Relaxed surfaces of LaSb3Li6 (R-3m)

Miller indices refer to the conventional cell with roughly a = 4.6 Å, c = 33.7 Å. A slab's termination, or an adsorbate's site, needn't be the most stable one. Unless it was free, the lattice is the bulk crystal's, which may come from another functional.

A (0001) slab (2 La, 12 Li and 6 Sb atoms), relaxed in r2SCAN with the first 8 atoms held:
20
Lattice="4.6326 0 0 0 8.0239 0 0 0 26.9216" pbc="T T F"
Li 0 2.675 11.741
Li 2.316 6.687 11.741
Li 2.316 1.337 12.665
Li 0 5.349 12.665
Sb 0 0 13.483
Sb 2.316 4.012 13.483
La 0 2.675 15.421
La 2.316 6.687 15.421
Li 0 7.989 8.368
Li 0 2.84 8.868
Li 2.316 6.503 9.025
Sb 2.316 1.25 9.599
Sb 0 5.41 9.823
Li 2.316 3.986 10.47
Li 0 8.016 10.8
Sb 0 5.309 17.292
Sb 2.316 1.4 17.531
Li 2.316 4.146 17.851
Li 0 7.882 18.117
Li 0 2.711 18.681

A (10-14) slab (3 La, 18 Li and 9 Sb atoms), relaxed in r2SCAN:
30
Lattice="4.6326 0 0 0 12.4856 0 0 0 26.0439" pbc="T T F"
Li 0 8.721 8.194
Li 0 3.463 8.315
Li 2.316 5.066 8.685
Sb 2.316 10.211 8.988
Sb 0 6.156 9.447
La 0 12.373 9.481
Sb 2.316 2.33 9.621
Li 2.316 7.63 10.053
Li 0 3.606 10.776
Li 0 9.101 10.934
Li 2.316 5.179 11.413
Li 2.316 10.541 11.764
Li 0 6.601 12.223
Sb 0 11.907 12.607
La 2.316 1.719 13.022
Sb 2.316 7.962 13.022
Sb 0 4.016 13.437
Li 0 9.322 13.821
Li 2.316 5.382 14.28
Li 2.316 10.745 14.631
Li 0 6.822 15.11
Li 0 12.317 15.268
Li 2.316 8.293 15.991
Sb 2.316 1.108 16.423
La 0 3.551 16.563
Sb 0 9.768 16.597
Sb 2.316 5.713 17.056
Li 2.316 10.858 17.359
Li 0 12.461 17.729
Li 0 7.203 17.85

A (0001) slab (1 La, 6 Li and 3 Sb atoms), relaxed in r2SCAN with the first 4 atoms held:
10
Lattice="4.6326 0 0 -2.3163 4.012 0 0 0 25.8394" pbc="T T F"
Li 0 0 10.658
Li 0 2.675 11.583
Sb 2.316 1.337 12.401
La 0 0 14.339
Li 0 0 7.854
Sb 0 2.675 8.842
Li 2.316 1.337 9.328
Sb 0 2.675 16.602
Li 2.316 1.337 16.655
Li 0 0 17.751

A (10-17) slab (8 La, 48 Li and 24 Sb atoms), relaxed in r2SCAN with the first 28 atoms held:
80
Lattice="9.2653 0 0 -2.3163 14.6598 0 0 0 27.9899" pbc="T T F"
Li 0 5.679 11.943
Li 4.633 5.679 11.943
Sb 0 14.165 11.853
Sb 4.633 14.165 11.853
Li 2.316 7.244 12.382
Li 6.949 7.244 12.382
Li 0 8.931 12.72
Li 4.633 8.931 12.72
Sb 2.316 10.461 13.188
Sb 6.949 10.461 13.188
Li 0 11.991 13.657
Li 4.633 11.991 13.657
Li 2.316 13.678 13.995
Li 6.949 13.678 13.995
Li 2.316 0.583 14.434
Li 6.949 0.583 14.434
Sb 0 6.757 14.524
Sb 4.633 6.757 14.524
La 2.316 4.412 14.732
La 6.949 4.412 14.732
Sb 0 2.067 14.94
Sb 4.633 2.067 14.94
Li 2.316 8.241 15.03
Li 6.949 8.241 15.03
Li 0 9.806 15.469
Li 4.633 9.806 15.469
Li 2.316 11.493 15.807
Li 6.949 11.493 15.807
Li 2.316 8.723 8.342
Li -0.159 10.166 8.303
Li 4.791 10.165 8.304
Sb 0 1.602 8.425
Sb 4.632 1.601 8.429
La 0.001 13.981 8.637
La 4.63 13.982 8.635
Sb 2.316 11.575 8.653
Sb 6.948 11.739 8.781
Li 2.314 2.803 8.917
Li 6.951 2.809 8.899
Li -0.005 4.49 9.503
Li 4.638 4.49 9.512
Li 6.95 6.583 9.607
Li 2.315 6.403 9.839
Sb 0.067 7.86 10.005
Sb 4.565 7.858 10.007
Li 6.949 9.414 10.371
Li 2.316 9.524 10.674
Li -0.063 11.167 10.868
Li 4.695 11.167 10.868
Sb 6.95 4.263 11.328
Li 2.315 12.651 11.297
Sb 2.315 4.197 11.388
Li 6.95 12.711 11.353
La -0.008 1.823 11.655
La 4.641 1.814 11.656
Sb -0.017 12.998 16.382
Sb 4.65 13.002 16.379
Li 4.632 0 16.682
Li 0 0.033 16.761
Li 2.343 1.686 17.199
Li 6.922 1.685 17.194
Li 0 3.206 17.339
La 0 6.994 17.686
La 4.633 6.964 17.726
Sb 2.325 9.295 17.662
Sb 6.941 9.325 17.694
Li 4.632 3.207 17.757
Li 0.026 10.684 18.029
Li 4.608 10.69 18.025
Sb 2.266 4.69 18.067
Sb 6.999 4.689 18.06
Li 6.948 12.485 18.2
Li 2.317 12.698 18.281
Li -0.065 14.28 19.009
Li 4.698 14.281 19.007
Sb 4.632 0.79 19.287
Sb 0 1.098 19.332
Li 0 3.895 19.7
Li 2.5 2.344 19.886
Li 6.766 2.343 19.883

A (1 0 -1 10) slab (4 La, 24 Li and 12 Sb atoms), relaxed in r2SCAN:
40
Lattice="4.6326 0 0 0 17.4963 0 0 0 24.6383" pbc="T T F"
Sb 0 15.768 7.936
Li 2.316 3.416 8.162
Li 2.316 17.067 8.163
Li 0 1.409 8.482
Sb 0 4.781 8.475
Li 2.316 6.19 8.519
La 2.316 13.597 8.518
Li 2.316 9.869 8.887
Li 0 8.014 9.045
Sb 0 11.27 9.044
Sb 2.316 1.406 10.298
Li 0 2.987 10.66
Li 2.316 4.526 10.707
Li 0 6.167 10.874
Sb 2.316 7.856 10.891
La 0 16.59 11.056
Li 2.316 11.241 11.203
Li 0 9.51 11.275
Li 0 12.791 11.434
Sb 2.316 14.324 11.636
Sb 0 4.432 13.002
Li 2.316 5.966 13.204
Li 0 7.516 13.436
Li 2.316 9.247 13.364
La 2.316 2.166 13.583
Sb 0 10.901 13.748
Li 2.316 12.59 13.764
Li 0 14.231 13.931
Li 2.316 15.77 13.978
Sb 0 17.351 14.34
Sb 2.316 7.487 15.594
Li 2.316 10.743 15.593
Li 0 8.888 15.752
La 0 5.16 16.121
Li 0 12.567 16.119
Sb 2.316 13.976 16.163
Li 2.316 17.348 16.156
Li 0 1.689 16.475
Li 0 15.341 16.476
Sb 2.316 2.989 16.703
